Relaxed crystal structures

CaZnFe4O8 (R3m), relaxed in r2SCAN:
{"group": "R3m", "cell": {"a": 5.978, "c": 15.193}, "sites": [["Ca", "3a", 0, 0, 0.5], ["Fe", "3a", 0, 0, 0.1203], ["Zn", "3a", 0, 0, 0.8803], ["Fe", "9b", 0.502, 0.498, -0.0005], ["O", "3a", 0, 0, 0.2515], ["O", "3a", 0, 0, 0.7442], ["O", "9b", 0.1678, 0.8322, 0.0718], ["O", "9b", 0.8263, 0.1737, 0.9304]]}

MgZnFe4O8 (R3m), relaxed in r2SCAN:
{"group": "R3m", "cell": {"a": 5.922, "c": 14.562}, "sites": [["Mg", "3a", 0, 0, 0.5], ["Fe", "3a", 0, 0, 0.1218], ["Zn", "3a", 0, 0, 0.8779], ["Fe", "9b", 0.5019, 0.4981, -0.0014], ["O", "3a", 0, 0, 0.2529], ["O", "3a", 0, 0, 0.742], ["O", "9b", 0.1741, 0.8259, 0.0777], ["O", "9b", 0.821, 0.179, 0.9219]]}

PbFe4SbO8 (P1), relaxed in r2SCAN:
{"group": "P1", "cell": {"a": 6.028, "b": 6.034, "c": 6.815, "alpha": 64.44, "beta": 65.05, "gamma": 60.43}, "sites": [["Pb", "1a", 0, 0, 0], ["Fe", "1a", 0.1117, 0.6246, 0.6375], ["Fe", "1a", 0.6058, 0.1414, 0.6321], ["Fe", "1a", 0.6082, 0.6262, 0.63], ["Fe", "1a", 0.632, 0.6073, 0.1179], ["Sb", "1a", 0.217, 0.2377, 0.3016], ["O", "1a", 0.0009, 0.533, 0.4452], ["O", "1a", 0.2427, 0.2551, 0.7917], ["O", "1a", 0.2446, 0.7108, 0.7917], ["O", "1a", 0.5174, 0.0193, 0.4433], ["O", "1a", 0.5215, 0.5272, 0.4184], ["O", "1a", 0.6997, 0.2527, 0.8044], ["O", "1a", 0.7203, 0.7353, 0.8134], ["O", "1a", 0.9992, 0.0165, 0.4516]]}

CuFe3Sb2O8 (R-3m), relaxed in r2SCAN:
{"group": "R-3m", "cell": {"a": 5.963, "c": 17.569}, "sites": [["Cu", "3b", 0, 0, 0.5], ["Sb", "6c", 0, 0, 0.115], ["Fe", "9e", 0.5, 0, 0], ["O", "6c", 0, 0, 0.3958], ["O", "18h", 0.8301, 0.1699, 0.0608]]}

LiFe4GaO8 (R3m), relaxed in r2SCAN:
{"group": "R3m", "cell": {"a": 5.891, "c": 14.238}, "sites": [["Li", "3a", 0, 0, 0.5], ["Fe", "3a", 0, 0, 0.119], ["Ga", "3a", 0, 0, 0.8797], ["Fe", "9b", 0.4991, 0.5009, -0.001], ["O", "3a", 0, 0, 0.2519], ["O", "3a", 0, 0, 0.7463], ["O", "9b", 0.1721, 0.8279, 0.075], ["O", "9b", 0.827, 0.173, 0.9201]]}

KFe2O4 (R-3), relaxed in r2SCAN:
{"group": "R-3", "cell": {"a": 5.057, "c": 28.121}, "sites": [["K", "6c", 0, 0, 0.2136], ["Fe", "6c", 0, 0, 0.3364], ["Fe", "6c", 0, 0, 0.0597], ["O", "6c", 0, 0, 0.1191], ["O", "18f", 0.3449, 0.0051, 0.0393]]}

RbKFe4O8 (R3), relaxed in r2SCAN:
{"group": "R3", "cell": {"a": 4.964, "c": 29.562}, "sites": [["K", "3a", 0, 0, 0.2135], ["Rb", "3a", 0, 0, 0.792], ["Fe", "3a", 0, 0, 0.3361], ["Fe", "3a", 0, 0, 0.6664], ["Fe", "3a", 0, 0, 0.0605], ["Fe", "3a", 0, 0, 0.9434], ["O", "3a", 0, 0, 0.119], ["O", "3a", 0, 0, 0.8848], ["O", "9b", 0.3483, -0.015, 0.0374], ["O", "9b", 0.6321, 0.9792, 0.9655]]}

CsRbFe4O8 (R3), relaxed in r2SCAN:
{"group": "R3", "cell": {"a": 4.992, "c": 30.94}, "sites": [["Rb", "3a", 0, 0, 0.2105], ["Cs", "3a", 0, 0, 0.7891], ["Fe", "3a", 0, 0, 0.3312], ["Fe", "3a", 0, 0, 0.6618], ["Fe", "3a", 0, 0, 0.0524], ["Fe", "3a", 0, 0, 0.9415], ["O", "3a", 0, 0, 0.1083], ["O", "3a", 0, 0, 0.8854], ["O", "9b", 0.3477, -0.016, 0.0307], ["O", "9b", 0.6325, 0.9794, 0.9625]]}

KBaFe4O8 (R3), relaxed in r2SCAN:
{"group": "R3", "cell": {"a": 5.019, "c": 28.675}, "sites": [["K", "3a", 0, 0, 0.219], ["Ba", "3a", 0, 0, 0.7916], ["Fe", "3a", 0, 0, 0.339], ["Fe", "3a", 0, 0, 0.6669], ["Fe", "3a", 0, 0, 0.062], ["Fe", "3a", 0, 0, 0.9419], ["O", "3a", 0, 0, 0.1251], ["O", "3a", 0, 0, 0.8797], ["O", "9b", 0.3595, 0.0063, 0.0425], ["O", "9b", 0.6492, 0.9956, 0.9659]]}

KFe4GaO8 (P3), relaxed in r2SCAN:
{"group": "P3", "cell": {"a": 5.232, "c": 7.103}, "sites": [["K", "1a", 0, 0, 0], ["Fe", "1a", 0, 0, 0.4991], ["Fe", "1b", "1/3", "2/3", 0.2537], ["Fe", "1b", "1/3", "2/3", 0.7464], ["Fe", "1c", "2/3", "1/3", 0.248], ["Ga", "1c", "2/3", "1/3", 0.7393], ["O", "1b", "1/3", "2/3", -0.0014], ["O", "1c", "2/3", "1/3", -0.0062], ["O", "3d", 0.3176, 0.0036, 0.3305], ["O", "3d", 0.6849, 0.0024, 0.6632]]}

KFe4GeO8 (P3), relaxed in r2SCAN:
{"group": "P3", "cell": {"a": 5.273, "c": 7.136}, "sites": [["K", "1a", 0, 0, 0], ["Fe", "1a", 0, 0, 0.4827], ["Fe", "1b", "1/3", "2/3", 0.2458], ["Fe", "1b", "1/3", "2/3", 0.7414], ["Fe", "1c", "2/3", "1/3", 0.253], ["Ge", "1c", "2/3", "1/3", 0.7466], ["O", "1b", "1/3", "2/3", -0.0081], ["O", "1c", "2/3", "1/3", -0.0111], ["O", "3d", 0.3197, -0.0038, 0.3258], ["O", "3d", 0.683, 0.0232, 0.6677]]}

LiFe4AlO8 (C2/m), relaxed in r2SCAN:
{"group": "C2/m", "cell": {"a": 10.002, "b": 5.814, "c": 5.852, "beta": 125.3}, "sites": [["Li", "2a", 0, 0, 0], ["Al", "2c", 0, 0, 0.5], ["Fe", "4e", 0.25, 0.25, 0], ["Fe", "4i", 0.3772, 0, 0.6161], ["O", "8j", 0.5082, 0.2676, 0.7398], ["O", "4i", 0.2496, 0, 0.2307], ["O", "4i", 0.2387, 0, 0.7448]]}
